Relaxed structures from a DFT study of Cr on Mo's site in free-standing monolayer MoSi2N4

They can include metastable forms and reference structures, such as a clean host or a free molecule. Learned potentials proposed many of the starting structures, and made any amorphous part.

A slab (CrMo35N144Si72, charge -1, net moment 1 μB), relaxed in rev-vdW-DF2:
252
Lattice="17.4158 0 0 -8.7079 15.0825 0 0 0 23" pbc="T T F"
N 1.45 0.837 8.013
N 4.354 0.838 8.008
N 7.256 0.838 8.008
N 10.16 0.838 8.007
N 13.063 0.838 8.008
N 15.966 0.837 8.014
N 0 3.34 8.027
N 2.903 3.351 8.008
N 5.805 3.352 8.008
N 8.708 3.352 8.008
N 11.611 3.352 8.008
N 14.513 3.351 8.008
N -1.451 5.861 8.009
N 1.451 5.862 8.009
N 4.354 5.865 8.007
N 7.257 5.865 8.008
N 10.159 5.865 8.007
N 13.062 5.865 8.007
N -2.903 8.379 8.007
N 0 8.378 8.008
N 2.903 8.379 8.007
N 5.805 8.379 8.007
N 8.708 8.379 8.008
N 11.61 8.379 8.007
N -4.357 10.896 8.009
N -1.452 10.894 8.008
N 1.452 10.894 8.008
N 4.357 10.896 8.009
N 7.257 10.893 8.008
N 10.159 10.893 8.008
N -5.816 13.413 8.027
N -2.906 13.408 8.009
N 0 13.407 8.007
N 2.906 13.408 8.009
N 5.816 13.413 8.028
N 8.708 13.409 8.014
Si 0.001 1.663 8.548
Si 2.9 1.674 8.515
Si 5.804 1.675 8.516
Si 8.708 1.675 8.515
Si 11.612 1.675 8.515
Si 14.517 1.674 8.515
Si -1.45 4.184 8.52
Si 1.45 4.184 8.52
Si 4.353 4.189 8.516
Si 7.256 4.189 8.515
Si 10.16 4.189 8.515
Si 13.063 4.188 8.515
Si -2.902 6.702 8.515
Si 0 6.701 8.516
Si 2.902 6.702 8.515
Si 5.805 6.704 8.515
Si 8.708 6.704 8.515
Si 11.611 6.704 8.515
Si -4.355 9.219 8.515
Si -1.452 9.217 8.515
Si 1.452 9.217 8.515
Si 4.355 9.219 8.515
Si 7.257 9.219 8.515
Si 10.159 9.219 8.516
Si -5.81 11.735 8.52
Si -2.905 11.732 8.516
Si 0 11.731 8.515
Si 2.905 11.732 8.516
Si 5.81 11.734 8.52
Si 8.708 11.735 8.515
Si -4.359 14.246 8.52
Si -1.453 14.245 8.515
Si 1.453 14.245 8.515
Si 4.359 14.247 8.52
Si -7.267 14.251 8.548
Si 7.268 14.251 8.548
N 0.001 1.625 10.288
N 2.898 1.673 10.255
N 5.805 1.674 10.256
N 8.708 1.676 10.256
N 11.611 1.674 10.256
N 14.517 1.673 10.254
N -1.45 4.182 10.259
N 1.449 4.182 10.259
N 4.352 4.19 10.256
N 7.256 4.189 10.255
N 10.16 4.189 10.255
N 13.063 4.19 10.256
N -2.901 6.702 10.255
N 0 6.703 10.256
N 2.901 6.702 10.255
N 5.806 6.703 10.256
N 8.708 6.704 10.255
N 11.61 6.703 10.255
N -4.354 9.219 10.255
N -1.452 9.217 10.255
N 1.452 9.217 10.255
N 4.354 9.219 10.255
N 7.255 9.218 10.256
N 10.16 9.218 10.256
N -5.811 11.736 10.259
N -2.903 11.731 10.256
N 0 11.731 10.255
N 2.903 11.731 10.256
N 5.81 11.736 10.259
N 8.708 11.736 10.254
N -4.361 14.246 10.259
N -1.453 14.244 10.255
N 1.453 14.244 10.255
N 4.361 14.246 10.259
N -7.3 14.271 10.288
N 7.301 14.27 10.289
Cr 0.001 0.001 11.5
Mo 2.888 0.006 11.5
Mo 8.708 -0.001 11.5
Mo 11.614 -0.001 11.5
Mo 14.528 0.005 11.5
Mo 1.449 2.498 11.5
Mo 4.351 2.512 11.5
Mo 7.256 2.513 11.5
Mo 10.16 2.513 11.5
Mo 13.065 2.512 11.5
Mo 15.968 2.498 11.5
Mo -2.9 5.025 11.5
Mo 0 5.024 11.5
Mo 2.899 5.026 11.5
Mo 5.805 5.027 11.5
Mo 8.708 5.028 11.5
Mo 11.611 5.027 11.5
Mo -4.353 7.542 11.5
Mo -1.452 7.541 11.5
Mo 1.451 7.541 11.5
Mo 4.353 7.542 11.5
Mo 7.257 7.542 11.5
Mo 10.159 7.542 11.5
Mo -5.806 10.058 11.5
Mo -2.903 10.055 11.5
Mo 0 10.055 11.5
Mo 2.903 10.055 11.5
Mo 5.806 10.058 11.5
Mo 8.708 10.059 11.5
Mo -4.357 12.571 11.5
Mo -1.452 12.569 11.5
Mo 1.452 12.569 11.5
Mo 4.357 12.571 11.5
Mo 7.268 12.579 11.5
Mo 10.147 12.579 11.5
Mo -2.906 15.081 11.5
N 0.001 1.625 12.712
N 2.898 1.673 12.745
N 5.805 1.674 12.744
N 8.708 1.676 12.744
N 11.611 1.674 12.744
N 14.517 1.673 12.746
N -1.45 4.182 12.741
N 1.449 4.182 12.741
N 4.352 4.19 12.744
N 7.256 4.189 12.744
N 10.16 4.189 12.745
N 13.063 4.19 12.744
N -2.901 6.702 12.745
N 0 6.703 12.744
N 2.901 6.702 12.745
N 5.806 6.703 12.744
N 8.708 6.704 12.745
N 11.61 6.703 12.744
N -4.354 9.219 12.745
N -1.452 9.217 12.745
N 1.452 9.217 12.745
N 4.354 9.219 12.745
N 7.255 9.218 12.744
N 10.16 9.218 12.744
N -5.811 11.736 12.741
N -2.903 11.731 12.744
N 0 11.731 12.745
N 2.903 11.731 12.744
N 5.81 11.736 12.741
N 8.708 11.736 12.746
N -4.361 14.246 12.741
N -1.453 14.244 12.745
N 1.453 14.244 12.745
N 4.361 14.246 12.741
N -7.3 14.271 12.712
N 7.301 14.271 12.711
Si 0.001 1.663 14.452
Si 2.899 1.674 14.485
Si 5.804 1.675 14.484
Si 8.708 1.675 14.485
Si 11.612 1.675 14.484
Si 14.517 1.674 14.485
Si -1.45 4.184 14.479
Si 1.45 4.184 14.479
Si 4.353 4.189 14.484
Si 7.256 4.189 14.485
Si 10.16 4.189 14.485
Si 13.063 4.189 14.484
Si -2.902 6.702 14.485
Si 0 6.701 14.484
Si 2.902 6.702 14.485
Si 5.805 6.704 14.485
Si 8.708 6.704 14.485
Si 11.611 6.704 14.485
Si -4.355 9.219 14.485
Si -1.451 9.217 14.485
Si 1.452 9.217 14.485
Si 4.355 9.219 14.485
Si 7.257 9.219 14.484
Si 10.159 9.219 14.484
Si -5.809 11.735 14.479
Si -2.905 11.732 14.484
Si 0 11.731 14.485
Si 2.905 11.732 14.484
Si 5.81 11.734 14.479
Si 8.708 11.735 14.485
Si -4.359 14.247 14.479
Si -1.453 14.245 14.485
Si 1.453 14.245 14.485
Si 4.359 14.247 14.479
Si -7.267 14.251 14.452
Si 7.268 14.251 14.451
N 1.45 0.837 14.986
N 4.354 0.838 14.992
N 7.256 0.838 14.992
N 10.16 0.838 14.993
N 13.063 0.838 14.992
N 15.966 0.837 14.986
N 0 3.34 14.973
N 2.903 3.351 14.992
N 5.805 3.352 14.992
N 8.708 3.352 14.992
N 11.611 3.352 14.992
N 14.513 3.351 14.992
N -1.451 5.862 14.991
N 1.451 5.862 14.991
N 4.354 5.865 14.992
N 7.257 5.865 14.992
N 10.159 5.865 14.992
N 13.062 5.865 14.993
N -2.903 8.379 14.993
N 0 8.378 14.992
N 2.903 8.379 14.993
N 5.805 8.379 14.993
N 8.708 8.379 14.992
N 11.61 8.379 14.993
N -4.357 10.896 14.991
N -1.452 10.894 14.992
N 1.452 10.894 14.992
N 4.357 10.896 14.991
N 7.257 10.893 14.992
N 10.159 10.893 14.992
N -5.816 13.413 14.973
N -2.906 13.408 14.991
N 0 13.407 14.993
N 2.906 13.408 14.991
N 5.816 13.413 14.972
N 8.708 13.409 14.986

A slab (CrMo35N144Si72, charge -2, net moment 2 μB), relaxed in rev-vdW-DF2:
252
Lattice="17.4158 0 0 -8.7079 15.0825 0 0 0 23" pbc="T T F"
N 1.45 0.837 8.01
N 4.353 0.838 8.004
N 7.256 0.838 8.004
N 10.159 0.838 8.004
N 13.062 0.838 8.004
N 15.966 0.837 8.011
N 0 3.339 8.024
N 2.902 3.351 8.004
N 5.805 3.352 8.004
N 8.708 3.352 8.004
N 11.61 3.352 8.004
N 14.513 3.351 8.004
N -1.451 5.862 8.005
N 1.45 5.862 8.006
N 4.354 5.865 8.004
N 7.256 5.866 8.004
N 10.159 5.866 8.004
N 13.061 5.865 8.004
N -2.903 8.379 8.004
N 0 8.378 8.004
N 2.903 8.379 8.004
N 5.805 8.38 8.004
N 8.708 8.38 8.004
N 11.61 8.38 8.004
N -4.357 10.896 8.005
N -1.453 10.894 8.004
N 1.452 10.894 8.004
N 4.357 10.896 8.005
N 7.257 10.893 8.004
N 10.158 10.893 8.004
N -5.816 13.413 8.023
N -2.907 13.408 8.005
N 0 13.407 8.004
N 2.906 13.408 8.005
N 5.816 13.413 8.024
N 8.707 13.408 8.01
Si 2.899 1.674 8.519
Si 5.803 1.675 8.521
Si 8.708 1.675 8.52
Si 11.612 1.675 8.52
Si 14.516 1.674 8.519
Si -1.451 4.184 8.525
Si 1.45 4.184 8.525
Si 4.352 4.189 8.521
Si 7.256 4.19 8.52
Si 10.159 4.19 8.52
Si 13.063 4.189 8.52
Si -2.902 6.702 8.52
Si 0 6.701 8.521
Si 2.901 6.702 8.52
Si 5.804 6.704 8.52
Si 8.707 6.704 8.52
Si 11.611 6.704 8.52
Si -4.355 9.219 8.52
Si -1.452 9.217 8.52
Si 1.451 9.217 8.52
Si 4.354 9.219 8.52
Si 7.256 9.219 8.52
Si 10.159 9.219 8.52
Si -5.81 11.735 8.525
Si -2.905 11.732 8.521
Si 0 11.731 8.52
Si 2.905 11.732 8.521
Si 5.809 11.735 8.525
Si 8.708 11.735 8.519
Si -4.36 14.247 8.525
Si -1.453 14.245 8.52
Si 1.453 14.245 8.52
Si 4.359 14.247 8.525
Si 0 1.663 8.554
Si -7.268 14.251 8.553
Si 7.268 14.251 8.553
N 0 1.622 10.29
N 2.899 1.674 10.255
N 5.803 1.675 10.257
N 8.708 1.675 10.257
N 11.612 1.675 10.257
N 14.516 1.674 10.255
N -1.448 4.183 10.26
N 1.447 4.182 10.26
N 4.352 4.189 10.257
N 7.257 4.19 10.257
N 10.159 4.19 10.257
N 13.063 4.189 10.257
N -2.903 6.703 10.256
N 0 6.702 10.258
N 2.902 6.703 10.257
N 5.804 6.704 10.257
N 8.708 6.703 10.257
N 11.611 6.704 10.257
N -4.355 9.218 10.256
N -1.451 9.218 10.257
N 1.45 9.218 10.257
N 4.354 9.218 10.257
N 7.256 9.219 10.257
N 10.159 9.22 10.257
N -5.81 11.738 10.26
N -2.905 11.732 10.258
N 0 11.73 10.257
N 2.904 11.732 10.258
N 5.81 11.738 10.26
N 8.707 11.735 10.255
N -4.363 14.246 10.26
N -1.452 14.245 10.256
N 1.452 14.245 10.256
N 4.362 14.246 10.26
N -7.303 14.271 10.289
N 7.303 14.271 10.289
Cr 0 0 11.5
Mo 2.886 0.006 11.5
Mo 5.801 -0.001 11.5
Mo 8.708 -0.001 11.5
Mo 11.614 -0.001 11.5
Mo 14.528 0.006 11.5
Mo 1.448 2.498 11.5
Mo 4.35 2.512 11.5
Mo 7.255 2.514 11.5
Mo 10.16 2.514 11.5
Mo 13.065 2.512 11.5
Mo 15.967 2.498 11.5
Mo -2.9 5.025 11.5
Mo 0 5.023 11.5
Mo 2.899 5.025 11.5
Mo 5.804 5.027 11.5
Mo 8.708 5.028 11.5
Mo 11.611 5.027 11.5
Mo -4.354 7.542 11.5
Mo -1.452 7.541 11.5
Mo 1.451 7.541 11.5
Mo 4.353 7.542 11.5
Mo 7.256 7.543 11.5
Mo 10.159 7.543 11.5
Mo -5.806 10.059 11.5
Mo -2.904 10.055 11.5
Mo 0 10.055 11.5
Mo 2.903 10.055 11.5
Mo 5.805 10.059 11.5
Mo 8.708 10.06 11.5
Mo -4.359 12.571 11.5
Mo -1.452 12.57 11.5
Mo 1.451 12.57 11.5
Mo 4.358 12.571 11.5
Mo 7.269 12.58 11.5
Mo 10.146 12.58 11.5
N 0 1.623 12.711
N 2.899 1.674 12.745
N 5.803 1.675 12.743
N 8.708 1.675 12.743
N 11.612 1.675 12.743
N 14.516 1.674 12.745
N -1.448 4.183 12.74
N 1.447 4.183 12.74
N 4.352 4.189 12.743
N 7.257 4.19 12.743
N 10.159 4.19 12.743
N 13.063 4.189 12.743
N -2.903 6.703 12.744
N 0 6.702 12.742
N 2.902 6.703 12.744
N 5.804 6.704 12.743
N 8.708 6.703 12.743
N 11.611 6.704 12.743
N -4.355 9.218 12.744
N -1.451 9.218 12.743
N 1.45 9.218 12.743
N 4.354 9.218 12.744
N 7.256 9.22 12.743
N 10.159 9.22 12.743
N -5.81 11.738 12.74
N -2.905 11.732 12.742
N 0 11.73 12.743
N 2.904 11.732 12.742
N 5.81 11.738 12.74
N 8.707 11.735 12.745
N -4.362 14.246 12.74
N -1.452 14.245 12.744
N 1.452 14.245 12.744
N 4.362 14.246 12.74
N -7.303 14.272 12.711
N 7.302 14.272 12.711
Si 0 1.663 14.447
Si -7.268 14.252 14.447
Si 7.268 14.252 14.447
Si 2.899 1.674 14.481
Si 5.803 1.675 14.48
Si 8.708 1.676 14.48
Si 11.612 1.675 14.48
Si 14.516 1.674 14.481
Si -1.451 4.184 14.475
Si 1.45 4.184 14.475
Si 4.352 4.189 14.48
Si 7.256 4.19 14.48
Si 10.159 4.19 14.48
Si 13.063 4.189 14.48
Si -2.902 6.702 14.48
Si 0 6.701 14.479
Si 2.901 6.702 14.48
Si 5.804 6.704 14.48
Si 8.708 6.704 14.48
Si 11.611 6.704 14.48
Si -4.355 9.219 14.48
Si -1.452 9.217 14.48
Si 1.451 9.217 14.48
Si 4.355 9.219 14.48
Si 7.256 9.219 14.479
Si 10.159 9.219 14.479
Si -5.81 11.735 14.475
Si -2.905 11.732 14.479
Si 0 11.731 14.48
Si 2.904 11.733 14.479
Si 5.809 11.735 14.475
Si 8.707 11.735 14.481
Si -4.36 14.247 14.475
Si -1.453 14.245 14.48
Si 1.453 14.245 14.48
Si 4.359 14.247 14.475
N 1.45 0.838 14.99
N 4.353 0.838 14.996
N 7.256 0.838 14.996
N 10.159 0.838 14.996
N 13.062 0.838 14.996
N 15.966 0.838 14.99
N 0 3.34 14.977
N 2.902 3.351 14.996
N 5.805 3.352 14.996
N 8.708 3.352 14.996
N 11.61 3.352 14.996
N 14.513 3.351 14.996
N -1.451 5.862 14.995
N 1.45 5.862 14.995
N 4.354 5.865 14.996
N 7.256 5.866 14.996
N 10.159 5.866 14.996
N 13.061 5.865 14.996
N -2.903 8.379 14.996
N 0 8.378 14.996
N 2.903 8.379 14.996
N 5.805 8.38 14.996
N 8.708 8.38 14.996
N 11.61 8.38 14.996
N -4.357 10.896 14.995
N -1.453 10.894 14.996
N 1.452 10.894 14.996
N 4.357 10.896 14.995
N 7.257 10.894 14.996
N 10.158 10.894 14.996
N -5.816 13.413 14.977
N -2.907 13.408 14.995
N 0 13.407 14.996
N 2.906 13.408 14.995
N 5.816 13.413 14.976
N 8.707 13.409 14.99
